Relaxed crystal structures

GdPtCu3Zn (P-6m2), relaxed in r2SCAN:
{"group": "P-6m2", "cell": {"a": 5.123, "c": 4.178}, "sites": [["Gd", "1a", 0, 0, 0], ["Pt", "1c", "1/3", "2/3", 0], ["Zn", "1e", "2/3", "1/3", 0], ["Cu", "3k", 0.5025, 0.4975, 0.5]]}

GdPtCu3Be (P-6m2), relaxed in r2SCAN:
{"group": "P-6m2", "cell": {"a": 5.091, "c": 4.02}, "sites": [["Gd", "1a", 0, 0, 0], ["Pt", "1c", "1/3", "2/3", 0], ["Be", "1e", "2/3", "1/3", 0], ["Cu", "3k", 0.5076, 0.4924, 0.5]]}

GdPtCu3Be (R3m), relaxed in r2SCAN:
{"group": "R3m", "cell": {"a": 4.926, "c": 11.948}, "sites": [["Gd", "3a", 0, 0, 0], ["Pt", "3a", 0, 0, 0.2525], ["Be", "3a", 0, 0, 0.6152], ["Cu", "9b", 0.1655, 0.8345, 0.4567]]}

GdB9 (P-3m1), relaxed in r2SCAN:
{"group": "P-3m1", "cell": {"a": 5.808, "c": 7.152}, "sites": [["Gd", "2d", "1/3", "2/3", 0.693], ["B", "6i", 0.901, 0.099, 0.6011], ["B", "6i", 0.233, 0.767, 0.2656], ["B", "6i", 0.4334, 0.5666, 0.0688]]}

GdB9 (P4/mmm), relaxed in r2SCAN:
{"group": "P4/mmm", "cell": {"a": 4.126, "c": 12.376}, "sites": [["Gd", "2g", 0, 0, 0.3067], ["B", "2h", 0.5, 0.5, 0.067], ["B", "2h", 0.5, 0.5, 0.2682], ["B", "2h", 0.5, 0.5, 0.4012], ["B", "8t", 0.2027, 0.5, 0.1675], ["B", "4o", 0.2006, 0.5, 0.5]]}
